Relaxed structures from a DFT study of a neutral Be atom on Ga's site in clean GaN(000-1)-2×2 with Ga adatoms

They can include metastable forms and reference structures, such as a clean host or a free molecule. Learned potentials proposed many of the starting structures, and made any amorphous part.

A slab (BeGa62H18N63), relaxed in r2SCAN+rVV10 with the first 45 atoms held:
144
Lattice="11.0051 0 0 -5.5026 9.5307 0 0 0 27.5" pbc="T T F"
H 3.243 0.852 6
H 8.646 2.382 6
H -0.883 3.12 6
H -2.26 4.028 6
H 3.143 5.559 6
H 4.619 6.297 6
H 3.243 7.205 6
H -2.359 8.736 6
H -0.883 9.474 6
N 3.668 0 6.337
N -1.834 3.177 6.337
N 3.668 6.354 6.337
H 9.171 0 6.707
H 0.917 1.588 6.707
H 6.42 1.588 6.707
H 3.668 3.177 6.707
H 0.917 4.765 6.707
H 6.42 4.765 6.707
H -1.834 6.354 6.707
H -4.585 7.942 6.707
H 0.917 7.942 6.707
Ga 3.668 0 8.277
Ga 9.171 0 8.277
Ga 0.917 1.588 8.277
Ga 6.42 1.588 8.277
Ga -1.834 3.177 8.277
Ga 3.668 3.177 8.277
Ga 0.917 4.765 8.277
Ga 6.42 4.765 8.277
Ga -1.834 6.354 8.277
Ga 3.668 6.354 8.277
Ga -4.585 7.942 8.277
Ga 0.917 7.942 8.277
N 1.834 0 8.915
N 7.337 0 8.915
N -0.917 1.588 8.915
N 4.586 1.588 8.915
N 1.834 3.177 8.915
N 7.337 3.177 8.915
N -0.917 4.765 8.915
N 4.585 4.765 8.915
N -3.668 6.354 8.915
N 1.834 6.354 8.915
N -0.917 7.942 8.915
N 4.585 7.942 8.915
Ga 7.335 0.01 10.846
Ga 7.335 6.353 10.846
Ga 1.84 0.003 10.857
Ga -0.912 1.595 10.858
Ga 4.567 1.625 10.89
Ga 1.876 3.183 10.869
Ga 7.34 3.178 10.857
Ga 4.564 4.736 10.883
Ga -0.91 4.765 10.866
Ga 1.84 6.353 10.858
Ga 4.583 7.936 10.866
Ga -0.921 7.953 10.858
N 3.666 0.001 11.502
N 9.171 0.003 11.499
N 0.92 1.589 11.486
N 6.421 1.592 11.496
N 9.171 3.175 11.504
N 0.922 4.767 11.497
N 6.416 4.763 11.487
N 3.666 6.348 11.503
N -1.836 6.358 11.498
N -4.583 7.943 11.498
N 0.916 7.943 11.486
N 3.666 3.18 11.606
Ga 3.667 0.048 13.445
Ga 9.167 0.004 13.442
Ga 0.962 1.619 13.423
Ga 6.375 1.611 13.44
Be 3.664 3.163 13.417
Ga 9.171 3.169 13.446
Ga 0.97 4.731 13.442
Ga 6.367 4.738 13.425
Ga 3.665 6.289 13.448
Ga -1.839 6.357 13.441
Ga -4.583 7.937 13.441
Ga 0.914 7.943 13.421
N 4.527 1.69 13.997
N 1.942 3.165 14.046
N -0.898 4.764 14.037
N 4.576 7.924 14.038
N 1.824 0.007 14.088
N 7.318 0.005 14.081
N -0.884 1.589 14.085
N 7.335 3.188 14.089
N 4.542 4.668 14.051
N 7.318 6.326 14.084
N 1.823 6.369 14.089
N -0.913 7.96 14.082
Ga 4.568 1.624 15.906
Ga 1.818 0.028 16.033
Ga -0.882 1.592 16.034
Ga 1.849 3.158 15.983
Ga 7.323 3.206 16.035
Ga 4.598 4.745 15.986
Ga -0.908 4.767 15.957
Ga 7.318 6.327 16.034
Ga 1.821 6.378 16.035
Ga 4.583 7.937 15.958
Ga -0.892 7.951 16.03
Ga 1.816 9.515 16.029
N 3.674 0.019 16.582
N 9.17 0.001 16.592
N 6.403 1.595 16.584
N -1.832 3.181 16.597
N 3.669 3.179 16.623
N 0.924 4.759 16.591
N 3.673 6.346 16.592
N -1.833 6.356 16.592
N -4.587 7.944 16.597
N 0.925 1.6 16.829
N 6.409 4.766 16.831
N 0.916 7.946 16.833
Ga 3.72 0.095 18.496
Ga 6.314 1.591 18.499
Ga 3.717 3.094 18.523
Ga -1.772 3.285 18.514
Ga 0.802 4.761 18.508
Ga -1.772 6.249 18.511
Ga 3.732 6.452 18.509
Ga 6.296 7.943 18.514
Ga 3.73 9.425 18.511
Ga 0.919 1.596 18.909
Ga 6.415 4.768 18.911
Ga 0.918 7.943 18.911
N 4.586 1.589 19.161
N -0.912 4.768 19.203
N 4.582 7.94 19.204
N 7.395 0.108 19.279
N 9.97 1.589 19.279
N 7.396 3.074 19.28
N 1.894 3.285 19.3
N 4.463 4.768 19.301
N 1.893 6.253 19.277
N -3.608 6.458 19.28
N -1.038 7.947 19.278
N -3.607 9.43 19.279
Ga 8.259 1.59 20.222
Ga 2.743 4.782 20.237
Ga -2.753 7.941 20.221

A slab (BeGa62H18N63, net moment 0.4 μB), relaxed in r2SCAN+rVV10 with the first 45 atoms held:
144
Lattice="11.0051 0 0 -5.5026 9.5307 0 0 0 27.5" pbc="T T F"
H 3.243 0.852 6
H 8.646 2.382 6
H -0.883 3.12 6
H -2.26 4.028 6
H 3.143 5.559 6
H 4.619 6.297 6
H 3.243 7.205 6
H -2.359 8.736 6
H -0.883 9.474 6
N 3.668 0 6.337
N -1.834 3.177 6.337
N 3.668 6.354 6.337
H 9.171 0 6.707
H 0.917 1.588 6.707
H 6.42 1.588 6.707
H 3.668 3.177 6.707
H 0.917 4.765 6.707
H 6.42 4.765 6.707
H -1.834 6.354 6.707
H -4.585 7.942 6.707
H 0.917 7.942 6.707
Ga 3.668 0 8.277
Ga 9.171 0 8.277
Ga 0.917 1.588 8.277
Ga 6.42 1.588 8.277
Ga -1.834 3.177 8.277
Ga 3.668 3.177 8.277
Ga 0.917 4.765 8.277
Ga 6.42 4.765 8.277
Ga -1.834 6.354 8.277
Ga 3.668 6.354 8.277
Ga -4.585 7.942 8.277
Ga 0.917 7.942 8.277
N 1.834 0 8.915
N 7.337 0 8.915
N -0.917 1.588 8.915
N 4.586 1.588 8.915
N 1.834 3.177 8.915
N 7.337 3.177 8.915
N -0.917 4.765 8.915
N 4.585 4.765 8.915
N -3.668 6.354 8.915
N 1.834 6.354 8.915
N -0.917 7.942 8.915
N 4.585 7.942 8.915
Ga 7.346 0.005 10.846
Ga -3.669 6.365 10.846
Ga 1.82 0.038 10.884
Ga -0.877 1.595 10.884
Ga 4.584 1.588 10.865
Ga 1.816 3.145 10.87
Ga 7.349 3.177 10.858
Ga -0.917 4.764 10.865
Ga 4.579 4.765 10.857
Ga 1.836 6.348 10.858
Ga 4.587 7.945 10.865
Ga -0.923 7.952 10.858
N 9.174 0.005 11.497
N 6.424 1.59 11.496
N 3.665 3.178 11.495
N 9.171 3.174 11.502
N 0.919 4.763 11.496
N 6.418 4.765 11.486
N -1.835 6.358 11.497
N 3.666 6.35 11.503
N -4.583 7.947 11.497
N 0.917 7.941 11.486
N -1.837 9.53 11.501
N 0.917 1.588 11.603
Ga 3.611 0.016 13.445
Ga 9.214 0.035 13.441
Be 0.909 1.576 13.412
Ga 6.429 1.586 13.438
Ga -1.791 3.136 13.447
Ga 3.611 3.153 13.439
Ga 0.924 4.705 13.441
Ga 6.418 4.763 13.421
Ga 3.661 6.343 13.444
Ga -1.842 6.36 13.439
Ga 0.915 7.94 13.421
Ga -4.577 7.996 13.441
N 1.769 0.11 14.046
N -0.789 1.587 14.048
N 4.59 1.587 14.038
N 1.77 3.067 14.047
N -0.921 4.769 14.041
N 4.582 7.937 14.042
N 7.348 3.185 14.082
N 4.586 4.747 14.081
N 1.818 6.346 14.083
N 7.32 6.359 14.082
N -0.916 7.957 14.082
N 1.846 9.52 14.08
Ga 1.801 0.051 15.983
Ga -0.861 1.589 15.985
Ga 4.583 1.589 15.955
Ga 1.801 3.128 15.983
Ga 7.332 3.202 16.029
Ga -0.917 4.765 15.959
Ga 4.608 4.763 16.029
Ga 7.321 6.34 16.031
Ga 1.818 6.369 16.032
Ga -0.894 7.945 16.029
Ga 4.586 7.945 15.959
Ga 1.83 9.507 16.028
N 3.656 0.005 16.583
N 9.179 0.009 16.59
N 6.418 1.588 16.59
N -1.826 3.169 16.59
N 3.656 3.173 16.583
N 0.919 4.753 16.59
N -1.835 6.354 16.597
N 3.669 6.355 16.596
N -4.583 7.955 16.59
N 6.418 4.766 16.83
N 0.916 7.943 16.83
N 0.917 1.589 16.853
Ga 3.706 0.084 18.497
Ga 6.319 1.588 18.504
Ga 3.706 3.093 18.498
Ga -1.769 3.274 18.507
Ga 0.798 4.758 18.507
Ga -1.774 6.246 18.514
Ga 3.729 6.462 18.513
Ga 6.301 7.95 18.507
Ga 3.733 9.434 18.507
Ga 0.915 1.589 18.91
Ga 6.419 4.766 18.911
Ga 0.916 7.942 18.911
N 4.579 1.588 19.13
N -0.916 4.761 19.201
N 4.587 7.947 19.198
N 7.396 0.106 19.282
N 9.969 1.589 19.291
N 7.396 3.071 19.282
N 1.894 3.281 19.294
N 4.462 4.764 19.282
N 1.892 6.251 19.278
N -3.611 6.457 19.279
N -1.04 7.944 19.282
N -3.609 9.427 19.294
Ga 8.261 1.589 20.228
Ga 2.745 4.774 20.227
Ga -2.757 7.934 20.227
